Relaxed structures: Fm-3m K2SiF6(111) on R-3 CaPtF6(01-12)

2 cells of K2SiF6(111) on 2 of CaPtF6(01-12), with [10-1] along [01-1-1]; the film is strained by +4.7% and +3.4% in the plane and −2.6% along its normal. The learned potential PET-MAD placed the film on the substrate, for up to three pairs of terminations. DFT then relaxed up to 6 Å on each side of the interface, with the rest of the substrate held and the rest of the film rigid, and the same atoms of each slab alone.

The interface (10 Ca, 108 F, 16 K, 10 Pt and 8 Si atoms), relaxed in r2SCAN+rVV10:
152
Lattice="0 5.7775 0 -10.1351 0 0 0 0 50.4" pbc="T T F"
F -6.671 0.218 7.351
F -1.604 0.218 7.351
F -9.07 0.809 8.42
F -4.002 0.809 8.42
F -8.251 3.914 8.368
F -3.183 3.914 8.368
Pt -7.51 5.602 9.015
Pt -2.443 5.602 9.015
Ca -9.995 2.684 9.143
Ca -4.927 2.684 9.143
F -5.953 4.605 9.597
F -0.885 4.605 9.597
F -6.787 1.51 9.658
F -1.72 1.51 9.658
F -8.353 5.184 10.754
F -3.285 5.184 10.754
F -9.25 2.327 11.177
F -4.182 2.327 11.177
F -5.777 0.303 12.25
F -0.709 0.303 12.25
F -6.614 2.965 12.21
F -1.546 2.965 12.21
Pt -5.067 1.999 12.876
Pt 0 1.999 12.876
Ca -7.601 4.888 12.876
Ca -2.534 4.888 12.876
F -8.571 1.044 13.535
F -3.504 1.044 13.535
F -9.427 3.704 13.495
F -4.359 3.704 13.495
F -5.923 1.666 14.593
F -0.856 1.666 14.593
F -6.746 4.555 14.943
F -1.678 4.555 14.943
F -8.31 2.516 16.042
F -3.242 2.516 16.042
F -9.165 5.176 16.001
F -4.098 5.176 16.001
Ca -5.067 1.333 16.66
Ca 0 1.333 16.66
Pt -7.601 4.221 16.66
Pt -2.534 4.221 16.66
F -6.893 0.149 17.279
F -1.825 0.149 17.279
F -6.037 3.267 17.32
F -0.97 3.267 17.32
F -8.457 3.888 18.377
F -3.389 3.888 18.377
F -9.279 1 18.727
F -4.212 1 18.727
F -6.631 1.621 19.785
F -1.564 1.621 19.785
F -5.776 4.739 19.826
F -0.708 4.739 19.826
Pt -5.069 0.657 20.444
Pt 0 0.673 20.406
Ca -7.586 3.562 20.451
Ca -2.515 3.552 20.467
F -8.495 5.578 20.942
F -9.458 2.391 20.964
F -4.358 2.376 21.019
F -3.5 5.474 21.056
F -0.92 0.376 22.097
F -5.868 0.235 22.177
F -6.812 2.741 22.497
F -1.855 3.568 22.791
F -9.205 4.087 22.827
F -3.603 1.317 23.372
F -8.938 1.352 23.629
F -4.323 4.045 23.897
Pt -8.044 3.045 23.959
Ca -0.347 5.453 24.108
Pt -2.865 2.832 24.311
F -7.174 4.725 24.416
Ca -5.357 0.311 24.485
F -1.442 1.581 24.815
F -6.83 2.021 25.089
F -2.095 4.409 25.21
F -9.36 3.558 25.3
F -3.908 2.028 25.723
F -5.285 5.552 26.825
K -2.408 0.452 27.439
K -7.86 3.259 27.423
F -7.497 0.441 27.53
F -5.628 1.975 27.719
F -0.196 2.113 27.672
F -2.305 3.289 27.723
F -0.237 4.552 27.655
Si -5.981 0.441 28.277
Si -0.89 3.324 28.626
F -6.286 4.673 28.881
F -4.465 0.38 29.05
F -1.526 2.112 29.647
K -4.188 3.233 29.62
F -9.604 3.352 29.577
F -1.566 4.515 29.636
K -9.346 0.425 29.652
F -6.68 1.131 29.669
K -5.914 0.391 32.015
K -0.847 3.28 32.015
F -0.539 0.402 32.088
F -8.603 1.59 32.09
F -3.516 2.078 32.087
F -5.607 3.291 32.088
F -3.535 4.479 32.09
F -8.584 4.967 32.087
Si -9.287 0.391 33.068
Si -4.219 3.279 33.068
F -7.899 0.38 34.047
F -9.992 1.591 34.049
F -4.904 2.08 34.045
F -2.832 3.269 34.047
F -4.924 4.48 34.049
F -9.971 4.969 34.045
K -2.523 0.391 34.121
K -7.59 3.28 34.121
K -9.293 0.391 36.46
F -3.917 0.402 36.532
F -1.846 1.59 36.534
F -6.894 2.078 36.532
F -8.985 3.291 36.532
K -4.225 3.28 36.46
F -6.914 4.479 36.534
F -1.827 4.967 36.532
Si -2.53 0.391 37.512
Si -7.598 3.279 37.512
F -1.143 0.38 38.492
F -3.235 1.591 38.494
F -8.282 2.08 38.49
F -6.21 3.269 38.492
F -8.303 4.48 38.494
F -3.215 4.969 38.49
K -5.901 0.391 38.566
K -0.834 3.28 38.566
K -2.526 0.389 40.917
K -7.594 3.278 40.917
F -7.282 0.395 41.035
F -5.202 1.589 41.033
F -0.141 2.081 41.026
F -2.215 3.283 41.035
F -0.134 4.478 41.033
F -5.208 4.97 41.026
Si -5.895 0.391 42.028
Si -0.827 3.279 42.028
K -9.264 0.391 42.943
K -4.197 3.28 42.943
F -4.492 0.387 42.97
F -6.587 1.6 42.982
F -1.528 2.068 42.973
F -9.56 3.276 42.97
F -1.52 4.488 42.982
F -6.596 4.956 42.973

The strained slab of Fm-3m K2SiF6(111) alone (48 F, 16 K and 8 Si atoms), relaxed in r2SCAN+rVV10:
72
Lattice="0 5.7775 0 -10.1351 0 0 0 0 28.8" pbc="T T F"
F -7.304 0.399 6.731
F -5.205 1.614 6.726
F -0.132 2.08 6.726
F -2.236 3.287 6.731
F -0.138 4.503 6.726
F -5.2 4.968 6.725
K -2.528 0.401 6.759
K -7.596 3.289 6.759
Si -5.9 0.401 7.672
Si -0.833 3.29 7.672
F -4.51 0.403 8.667
F -6.592 1.599 8.673
F -1.52 2.09 8.673
F -9.578 3.293 8.668
F -1.525 4.488 8.673
F -6.588 4.978 8.672
K -9.27 0.4 8.765
K -4.203 3.288 8.765
K -5.893 0.402 11.122
K -0.825 3.291 11.122
F -0.517 0.413 11.195
F -8.582 1.601 11.196
F -3.495 2.089 11.194
F -5.585 3.302 11.195
F -3.514 4.49 11.196
F -8.562 4.978 11.194
Si -9.265 0.402 12.174
Si -4.198 3.291 12.174
F -7.878 0.392 13.154
K -2.501 0.402 13.228
F -9.97 1.602 13.156
F -4.882 2.092 13.152
K -7.569 3.291 13.228
F -2.81 3.28 13.154
F -4.903 4.491 13.156
F -9.95 4.98 13.152
K -9.271 0.402 15.567
F -3.896 0.413 15.639
F -1.825 1.601 15.641
F -6.873 2.089 15.639
F -8.963 3.302 15.639
K -4.204 3.291 15.567
F -6.892 4.49 15.641
F -1.805 4.978 15.639
Si -2.509 0.402 16.619
Si -7.576 3.291 16.619
F -1.121 0.392 17.599
F -3.214 1.602 17.601
F -8.261 2.092 17.597
F -6.189 3.28 17.599
F -8.281 4.491 17.601
F -3.193 4.98 17.597
K -5.88 0.402 17.673
K -0.812 3.291 17.673
K -2.505 0.4 20.024
K -7.572 3.289 20.024
F -7.261 0.406 20.142
F -5.18 1.601 20.14
F -0.119 2.092 20.132
F -2.193 3.295 20.142
F -0.113 4.489 20.14
F -5.187 4.981 20.132
Si -5.873 0.402 21.134
Si -0.805 3.29 21.134
K -9.243 0.402 22.05
F -4.471 0.399 22.077
F -6.566 1.611 22.089
F -1.507 2.079 22.079
F -9.538 3.287 22.077
K -4.175 3.291 22.05
F -1.498 4.5 22.089
F -6.575 4.968 22.079
